Relaxed structures: amorphous Ge34S40Te26

A learned potential made each cell by melting and quenching, and DFT then relaxed it at 0 K.

A cell of the glass, with its volume free (Ge34S40Te26), relaxed in r2SCAN+rVV10:
100
Lattice="14.3401 0 0 0 14.3401 0 0 0 14.3401" pbc="T T T"
S 13.264 10.726 0.006
Te 3.936 0.998 0.298
Te 5.716 3.056 0.309
S 10.321 8.763 0.423
Ge 3.34 9.109 0.454
S 6.981 10.469 0.643
S 2.937 5.177 0.678
Te 3.574 11.722 0.79
Ge 7.902 1.79 0.997
S 8.147 13.881 1.037
S 12.001 13.985 1.124
Te 0.273 2.094 1.221
Te 12.222 3.996 1.418
Ge 8.708 9.591 1.761
Te 9.618 5.114 1.878
Ge 1.724 4.046 2.121
S 3.993 8.062 2.351
Ge 3.741 1 2.926
S 7.497 8.165 2.98
Te 0.312 6.295 3.05
S 9.614 11.095 3.072
Ge 2.88 11.545 3.266
Ge 7.507 2.347 3.369
S 1.066 10.174 3.375
Te 6.283 4.635 3.488
Ge 2.127 8.207 3.553
Ge 11.618 9.991 3.583
Te 6.03 0.258 3.984
Te 1.926 13.834 4.007
Te 2.875 3.107 4.218
S 10.779 7.822 4.629
S 9.286 2.512 4.723
S 4.497 10.84 4.7
Ge 8.585 7.864 4.888
Te 12.116 4.103 5
S 12.303 0.186 5.088
Ge 14.07 5.722 5.631
Ge 7.343 5.854 5.571
S 2.478 7.922 5.725
S 11.573 10.972 5.813
S 5.419 6.936 5.999
S 8.97 13.436 6.001
Ge 3.162 9.999 6.278
Ge 11.155 13.077 6.401
Ge 8.873 1.264 6.546
Ge 12.261 1.941 6.459
Te 0.975 11.452 6.554
S 1.428 4.792 6.739
S 13.452 7.567 6.692
Te 8.141 9.653 6.809
Ge 11.237 6.833 6.909
Te 6.466 1.76 7.425
S 8.138 5.008 7.483
Ge 5.992 8.363 7.61
S 14.083 1.657 7.696
Te 3.831 14.123 7.746
S 10.55 1.837 7.923
Ge 12.779 10.386 8.053
S 4.293 9.73 8.182
S 4.462 4.502 8.335
Ge 0.31 3.69 8.352
Te 11.918 12.838 8.833
Te 1.565 12.898 8.803
Te 10.534 8.732 8.896
Ge 6.467 5.289 8.97
S 12.947 4.854 9.246
Te 7.556 12.803 9.479
S 6.335 7.396 9.625
S 1.788 6.821 9.722
S 1.758 3.097 9.918
Ge 6.951 2.088 10.013
Ge 3.04 4.938 10.025
Ge 5.056 13.663 9.989
Te 0.281 10.124 10.433
Ge 14.15 6.237 10.572
S 7.321 4.188 10.709
Te 8.836 0.557 10.918
S 5.108 1.335 11.028
Te 12.606 8.352 11.038
Te 4.287 11.795 11.528
S 7.712 9.735 11.575
S 3.955 5.044 11.999
S 12.636 2.347 12.073
Te 10.552 5.711 12.101
Ge 7.087 11.946 12.126
S 14.19 13.57 12.411
Ge 0.416 1.511 12.722
S 0.096 5.503 12.723
S 10.529 12.634 12.753
S 4.553 8.583 12.992
Ge 12.503 4.291 13.14
Ge 2.256 3.945 13.165
Ge 0.976 10.725 13.249
Ge 6.74 8.927 13.357
Te 9.715 2.309 13.542
Ge 12.611 12.714 13.698
S 7.283 6.812 13.839
S 1.32 8.526 14.176
Ge 9.478 6.744 14.275
Ge 10.095 14.174 14.306

A cell of the glass, with its volume free (Ge34S40Te26), relaxed in r2SCAN+rVV10:
100
Lattice="14.3932 0 0 0 14.3932 0 0 0 14.3932" pbc="T T T"
S 0.533 0.142 0.03
Ge 3.217 7.394 0.025
Te 5.073 4.969 0.232
S 0.942 7.015 0.164
Ge 9.155 14.026 0.322
S 10.814 1.195 0.546
S 1.64 11.026 0.749
S 9.372 10.436 0.795
S 13.147 4.002 1.647
S 12.111 7.5 1.68
S 9.753 4.84 1.766
S 2.309 3.331 1.85
Te 12.232 11.582 1.927
Ge 14.326 7.769 2.023
S 3.765 8.051 2.177
Ge 0.157 10.298 2.189
Ge 5.229 6.422 2.496
Te 5.833 10.797 2.505
S 8.912 13.585 2.513
Ge 11.723 5.485 2.575
Ge 8.395 11.39 2.567
Te 13.139 14.06 2.806
S 2.615 14.162 2.881
S 6.992 3.396 3.021
Ge 0.52 4.184 2.984
S 7.266 7.144 3.083
Ge 8.32 5.181 3.463
Ge 2.411 1.916 3.577
Ge 1.008 13.15 4.011
S 1.124 10.941 4.139
Te 0.728 6.478 4.153
S 4.29 5.451 4.31
S 0.471 2.51 4.521
Ge 5.523 3.652 4.672
Te 9.61 10.423 4.654
S 11.817 5.521 4.794
S 11.886 14.376 4.848
S 7.207 0.308 5
S 4.116 1.957 5.018
Ge 5.436 10.563 5.046
S 9.93 2.524 5.114
Ge 9.804 4.751 5.433
S 4.433 12.529 5.594
S 4.05 8.997 5.858
S 0.904 13.855 6.114
Ge 8.102 1.936 6.223
Ge 7.573 10.404 6.221
S 12.683 11.175 6.441
Ge 13.124 13.357 6.395
S 6.723 3.716 6.578
Ge 6.157 13.539 6.587
Te 13.055 7.972 7.226
Te 7.784 8.107 7.43
Ge 0.803 9.572 7.57
Te 1.641 5.086 7.669
S 7.495 12.118 7.67
Te 9.84 5.233 8.015
S 5.284 0.582 8.053
S 8.927 1.136 8.13
Ge 3.979 9.393 8.1
Te 1.117 2.471 8.288
S 12.459 13.885 8.439
Te 12.143 3.87 8.529
Te 3.463 11.93 8.502
Ge 12.225 11.624 8.624
Ge 13.756 5.966 8.656
S 2.275 8.112 8.698
Ge 5.997 8.52 9.279
Ge 7.084 0.856 9.365
Te 9.96 11.056 9.698
Te 14.264 10.742 10.011
Te 3.21 2.312 10.073
Te 6.54 3.105 10.481
Te 10.552 8.489 10.453
S 6.971 10.047 10.58
Te 5.15 6.446 10.676
S 7.39 13.58 10.771
S 0.695 0.052 11.096
Te 14.091 6.541 11.226
S 10.005 1.688 11.33
Te 3.405 12.093 11.292
Ge 12.932 8.85 11.354
Ge 5.589 14.084 12.142
Ge 8.338 2.782 12.313
Te 2.291 3.497 12.349
Te 3.291 9.46 12.288
S 11.982 13.347 12.359
Ge 5.895 9.76 12.53
S 13.034 2.711 12.556
Te 8.999 5.301 12.626
Ge 0.562 1.59 12.699
Ge 14.243 13.107 12.754
Ge 11.551 1.086 12.854
Ge 6.609 6.339 12.886
Ge 0.647 10.67 13.068
Ge 9.156 11.827 13.324
S 12.942 9.729 13.416
S 7.024 8.306 13.847
Te 6.378 12.02 13.781
Te 7.167 1.386 14.207

A cell of the glass, with its volume free (Ge34S40Te26), relaxed in r2SCAN+rVV10:
100
Lattice="14.4421 0 0 0 14.4421 0 0 0 14.4421" pbc="T T T"
S 5.944 3.56 0.074
S 5.163 12.54 0.384
S 8.507 9.061 0.587
S 9.145 4.997 0.847
S 2.956 1.004 0.901
Ge 13.199 13.804 0.949
Te 0.524 3.781 1.046
Ge 9.62 10.931 1.077
Ge 13.174 11.306 1.097
Ge 7.015 13.492 1.213
S 11.14 0.184 1.293
Ge 2.598 5.338 1.519
Ge 7.12 4.626 1.744
Ge 4.15 13.91 1.877
Te 12.487 7.053 2.037
S 1.827 7.274 2.349
S 0.589 10.813 2.274
S 6.35 6.675 2.36
S 11.43 10.616 2.362
S 8.49 12.327 2.396
Ge 8.153 8.05 2.595
S 14.316 0.001 2.801
S 6.035 0.243 2.809
Ge 2.193 2.248 2.809
S 3.808 4.114 2.827
Ge 13.334 4.731 2.954
Ge 1.07 12.656 3.414
Te 11.819 2.755 3.537
S 3.259 12.901 3.661
Te 7.434 3.049 3.772
Te 10.484 7.623 3.837
S 7.197 9.545 3.962
Ge 9.757 4.439 4.057
Ge 1.453 6.642 4.452
S 0.184 4.85 4.796
Ge 12.779 11.561 5.061
S 0.353 8.451 5.222
Te 11.373 13.803 5.272
S 3.428 6.201 5.387
Ge 6.114 8.119 5.416
S 0.601 12.313 5.594
S 8.111 7.058 5.926
Ge 1.098 0.112 6.442
S 9.872 4.237 6.509
Ge 6.858 2.073 6.574
S 4.612 1.419 6.97
S 3.129 9.557 7.022
Ge 13.035 0.235 7.111
S 12.26 6.536 7.18
Ge 14.174 7.71 7.236
Ge 8.026 5.302 7.272
Ge 3.099 7.354 7.271
Te 9.949 9.985 7.312
S 12.593 2.446 7.457
Ge 12.229 11.321 7.471
S 6.315 4.054 7.727
Ge 5.336 9.28 7.78
Te 6.429 12.685 8.037
Ge 10.479 2.647 8.114
Te 8.796 0.74 8.228
S 1.267 6.408 8.174
Ge 10.938 7.888 8.411
S 4.876 7.092 8.555
Ge 4.453 14.41 8.63
Te 14.101 9.828 8.782
Te 1.992 13.537 8.808
Te 12.255 13.255 9.218
S 2.169 3.156 9.322
Te 9.028 6.399 9.498
Ge 10.334 4.119 10.161
Te 4.699 10.556 10.224
Te 7.907 12.732 10.35
Te 12.164 8.729 10.556
S 13.438 1.983 10.664
Te 5.301 0.796 10.977
Ge 3.653 2.779 10.986
Ge 0.752 3.356 11.049
S 4.8 4.714 11.125
Te 14.301 5.761 11.35
Te 3.417 8.392 11.33
Te 7.146 10.266 11.477
Te 8.347 3.362 11.638
Ge 11.942 4.897 11.907
S 10.849 0.322 12.02
Te 14.187 11.648 11.96
S 2.139 2.625 12.647
Ge 12.582 1.581 12.678
Te 10.679 7.009 12.81
Te 2.31 12.172 13.025
S 6.761 6.794 13.064
Ge 8.57 5.464 13.181
Ge 5.177 5.207 13.261
S 10.15 11.747 13.501
Te 13.492 9.601 13.642
S 11.863 3.458 13.658
S 14.211 0.538 13.777
Te 3.005 9.678 13.776
Ge 10.047 13.954 13.93
S 7.976 0.299 14.048
S 3.315 6.203 14.008

A cell of the glass, with its volume free (Ge34S40Te26), relaxed in r2SCAN+rVV10:
100
Lattice="14.3107 0 0 0 14.3107 0 0 0 14.3107" pbc="T T T"
S 13.455 7.398 0.147
Ge 10.898 3.161 0.366
Ge 11.408 8.232 0.567
Te 10.245 11.634 0.844
S 4.929 7.73 0.909
Ge 1.943 11.944 0.893
S 1.652 9.729 1.084
S 6.167 4.057 1.226
Ge 9.461 6.744 1.303
Te 13.17 4.491 1.428
S 2.519 5.054 1.366
Te 11.744 0.846 1.49
Ge 4.648 5.635 1.727
S 11.637 9.974 1.961
Te 7.759 0.645 2.067
Te 4.13 11.735 2.233
S 0.307 12.744 2.18
Te 9.334 4.317 2.51
S 1.285 1.976 2.735
Ge 13.415 2.267 2.772
S 8.452 8.113 2.784
Ge 8.942 12.699 2.9
Te 4.013 14.202 3.374
Ge 11.645 4.999 3.537
Ge 1.402 14.174 3.518
S 7.303 11.361 3.628
S 11.81 7.184 3.897
Te 5.783 5.906 4.056
Ge 9.723 7.785 4.632
Te 10.847 13.426 4.62
Ge 9.922 1.769 4.831
Te 5.743 3.28 4.883
Te 12.494 3.041 5.152
S 1.543 10.251 5.441
S 10.182 9.74 5.534
Ge 13.721 11.274 5.536
Te 2.428 6.104 5.698
Te 0.05 14.02 5.677
S 7.294 14.13 5.836
Ge 7.138 11.829 5.859
Te 4.532 11.52 6.008
Te 9.057 5.738 6.129
Te 14.168 6.903 6.837
Te 6.221 8.189 6.779
S 9.641 2.074 7.108
S 1.588 2.508 7.175
Ge 1.099 9.135 7.305
Ge 8.74 10.373 7.325
Ge 5.067 3.569 7.405
Ge 8.615 0.184 7.589
Ge 2.75 4.421 7.566
Te 10.526 12.611 7.608
S 4.916 1.381 7.947
Ge 4.648 9.872 7.986
Ge 7.688 6.597 8.235
Te 11.754 7.946 8.236
Te 13.584 10.759 8.41
Ge 2.769 1.189 8.534
S 2.637 13.276 8.453
S 13.521 0.084 8.769
S 2.772 9.004 8.82
Te 6.831 4.356 9.183
Ge 0.667 12.833 9.447
S 2.236 5.21 9.632
S 5.654 11.065 9.582
Te 7.327 0.111 9.816
S 13.411 3.333 9.989
Te 8.56 8.302 10.035
S 10.585 12.145 10.214
S 10.656 1.602 10.444
Ge 12.845 1.221 10.542
Ge 1.223 3.507 10.637
Te 12.885 7.054 10.581
S 2.385 1.612 10.705
Ge 9.61 13.976 10.927
Ge 5.941 9.824 11.398
S 5.383 7.657 11.45
Te 11.112 5.255 11.612
Ge 0.418 12.868 11.968
Ge 9.482 7.162 12.245
S 7.767 10.495 12.36
Te 13.279 10.757 12.436
S 13.429 0.346 12.498
S 4.431 4.73 12.47
S 1.959 7.734 12.49
S 7.308 2.29 12.745
S 0.789 4.045 12.78
S 10.576 8.996 12.965
S 4.397 10.426 13.045
Ge 4.047 8.176 13.199
S 2.242 13.01 13.247
S 5.832 13.352 13.166
S 9.557 13.977 13.186
Ge 5.478 3.129 13.645
Ge 0.491 9.033 13.652
Ge 7.489 0.295 13.808
Ge 2.762 3.929 13.75
S 8.045 6.565 13.879
S 3.668 1.893 14.072
Ge 6.51 11.285 14.238

A cell of the glass, with its volume free (Ge34S40Te26), relaxed in r2SCAN+rVV10:
100
Lattice="14.4694 0 0 0 14.4694 0 0 0 14.4694" pbc="T T T"
Ge 4.502 0.576 0.013
S 4.167 9.574 0.131
S 11.653 4.009 0.22
S 9.102 6.351 0.63
S 2.221 6.515 0.703
S 10.296 0.826 1.119
S 13.133 13.192 1.242
Ge 6.979 6.437 1.296
Ge 7.977 1.589 1.521
Te 9.841 11.723 1.495
Ge 14.345 0.441 1.799
Ge 11.189 2.698 1.96
S 7.227 8.536 2.041
S 1.047 9.845 1.986
Ge 5.169 9.385 2.099
S 4.859 0.754 2.234
Te 11.703 8.156 2.291
S 5.877 4.81 2.392
Ge 2.096 7.938 2.437
S 5.355 11.54 2.504
Ge 11.323 13.646 2.704
S 2.419 3.4 2.947
S 9.709 4.008 3.074
S 1.51 14.093 3.133
Ge 2.984 1.256 3.265
Te 13.286 2.245 3.35
Ge 13.932 8.97 3.353
S 4.027 8.14 3.537
S 0.638 7.07 3.864
Ge 9.224 10.985 3.852
S 7.124 13.809 4.045
Ge 6.857 11.556 4.175
Ge 6.21 4.88 4.586
Te 10.36 8.715 4.574
S 7.573 6.59 4.939
Ge 9.204 3.106 5.052
Ge 2.906 3.592 5.119
Te 13.431 10.703 5.236
S 10.175 1.13 5.332
S 6.994 2.911 5.329
S 3.824 1.525 5.402
S 4.287 5.219 5.722
S 9.971 12.193 5.66
Ge 8.624 13.983 5.669
Te 1.562 10.495 6.112
S 1.034 3.754 6.262
Te 6.081 10.495 6.38
S 10.13 4.468 6.605
Ge 8.516 5.974 6.873
Ge 4.865 12.752 7.127
Te 14.204 6.953 7.194
Te 0.83 13.915 7.641
Ge 3.231 0.595 7.796
Te 7.179 14.366 7.778
S 9.37 7.763 7.887
Ge 1.653 2.619 8.128
Ge 0.545 9.258 8.184
S 6.951 5.445 8.38
Ge 7.935 2.492 8.585
Te 13.869 1.575 8.837
Te 12.871 5.53 9.106
S 2.499 8.716 9.143
S 5.941 8.752 9.227
Ge 7.685 7.355 9.367
Te 8.974 11.429 9.368
Te 10.238 0.995 9.452
Te 13.279 10.735 9.476
Te 2.72 4.657 9.746
Te 4.521 12.134 9.705
Ge 6.589 10.661 10.212
Te 6.302 2.372 10.644
Ge 0.388 5.488 10.785
Ge 8.735 13.782 10.87
S 2.345 1.046 11.228
Ge 2.004 8.566 11.289
Te 10.014 4.772 11.43
Ge 6.253 14.286 11.451
Te 11.493 2.184 11.588
Te 8.242 7.174 11.8
S 0.127 7.508 11.776
Ge 2.382 3.147 11.943
S 3.786 7.377 11.859
Ge 9.418 10.755 11.936
Ge 14.304 11.148 11.861
S 14.215 13.407 12.014
S 1.985 10.59 12.203
Te 10.917 8.675 12.423
S 7.168 10.552 12.388
S 0.357 4.002 12.471
Te 10.535 12.984 12.654
Ge 1.422 14.463 13.01
Te 12.826 10.2 13.761
Te 4.099 3.121 13.881
S 5.756 6.209 13.931
Ge 9.553 4.425 13.97
S 3.084 13.346 13.99
S 7.966 2.94 14.062
Ge 3.91 7.44 14.073
Te 6.906 14.086 14.19
S 0.603 1.537 14.438

A cell of the glass, with its volume free (Ge34S40Te26), relaxed in r2SCAN+rVV10:
100
Lattice="14.3423 0 0 0 14.3423 0 0 0 14.3423" pbc="T T T"
Ge 9.323 3.099 0.133
S 7.324 4.125 0.251
Te 11.534 4.488 0.284
S 8.202 8.342 0.509
Ge 0.017 9.286 0.568
Ge 3.204 3.056 0.858
S 2.101 9.775 1.332
S 10.313 11.263 1.59
S 6.717 11.558 1.699
Te 9.688 1.13 1.811
Ge 4.398 6.173 2.001
S 12.968 8.672 2.188
S 2.191 6.284 2.305
Ge 7.186 4.285 2.485
Ge 7.486 7.861 2.583
S 13.57 12.406 2.729
Ge 12.14 10.675 2.781
S 5.288 8.058 2.865
Ge 8.535 11.148 2.949
S 8.533 5.963 3.138
Te 0.979 1.29 3.273
S 5.16 4.493 3.317
Ge 7.846 2.075 3.379
S 6.022 0.778 3.537
Te 12.547 2.627 4.091
S 8.409 9.232 4.091
Te 2.891 13.356 4.087
Ge 1.784 7.027 4.354
Te 1.749 9.605 4.43
S 13.934 6.443 4.476
S 8.721 12.772 4.464
Te 2.141 3.297 4.79
Te 4.912 11.476 4.868
S 11.976 10.486 4.994
Ge 13.322 12.328 4.985
Ge 6.612 13.417 4.953
Ge 14.187 4.408 5.315
S 8.54 2.139 5.489
Ge 10.473 3.234 5.701
S 3.245 6.197 5.807
S 11.678 13.61 5.812
S 10.19 5.416 5.985
Ge 1.195 13.07 6.065
Ge 12.701 1.125 6.363
Te 0.663 9.464 6.984
Te 4.498 1.297 7.11
S 11.712 7.951 7.196
Te 6.835 4.764 7.423
Te 0.59 0.802 7.532
S 13.677 4.673 7.487
Te 6.757 14.127 7.481
S 11.162 2.188 7.591
Ge 11.706 5.805 7.568
S 7.984 8.246 7.708
Te 2.232 11.514 7.939
Ge 2.586 6.924 7.972
S 10.025 11.211 8.351
Ge 5.023 3.356 8.639
Te 2.504 4.171 8.75
Ge 6.582 6.873 8.873
S 4.54 7.67 9.137
Ge 12.447 8.956 9.142
Ge 8.684 9.653 9.265
Te 10.842 4.608 9.781
S 13.774 7.246 9.971
Te 13.276 12.379 10.083
S 9.832 14.322 10.137
Ge 10.688 12.269 10.244
Te 3.408 14.029 10.191
Te 6.66 10.779 10.37
S 10.298 8.551 10.516
Te 13.883 2.347 10.651
Te 5.853 2.894 11.006
Ge 9.517 6.476 10.983
S 7.308 6.617 11.054
Te 2.452 5.367 11.267
Ge 13.077 5.742 11.539
Te 2.087 10.212 11.516
Ge 13.526 0.024 11.809
Ge 3.716 1.719 11.893
Ge 13.688 9.51 12.022
Ge 1.62 3.039 12.127
S 10.192 11.268 12.195
Ge 2.438 12.776 12.193
Ge 9.591 0.329 12.335
S 9.146 2.514 12.303
Ge 7.984 11.552 12.466
S 7.699 13.704 13.07
S 0.881 13.993 13.242
Te 10.874 6.799 13.258
S 0.203 7.701 13.37
S 5.159 9.016 13.686
Te 11.758 14.275 13.718
Te 4.336 5.381 13.904
Ge 3.324 10.26 13.851
S 13.43 10.967 13.868
S 3.887 12.413 13.892
S 4.292 1.321 13.976
S 1.069 3.201 14.224
Ge 7.001 10.159 14.327
